Relaxed structures from a DFT study of gaseous GeS2; name: germanium disulfide

They can include metastable forms and fragments. An ion may have rearranged or come apart. Learned potentials proposed many of the starting structures.

The neutral form of GeS2 (1 Ge and 2 S atoms, singlet), relaxed in ωB97X-D3(BJ):
3
pbc="F F F"
Ge 0 0 0
S 1.855 -0.169 0.681
S -1.855 0.169 -0.681

The cation of GeS2 (1 Ge and 2 S atoms, charge +1, doublet), relaxed in ωB97X-D3(BJ):
3
pbc="F F F"
Ge -0.019 -0.002 -0.029
S -1.116 -0.091 -1.65
S 1.135 0.092 1.679

The anion of GeS2 (1 Ge and 2 S atoms, charge -1, doublet), relaxed in ωB97X-D3(BJ):
3
pbc="F F F"
Ge -0.063 -0.566 0.032
S 1.815 0.121 0.641
S -1.752 0.445 -0.673
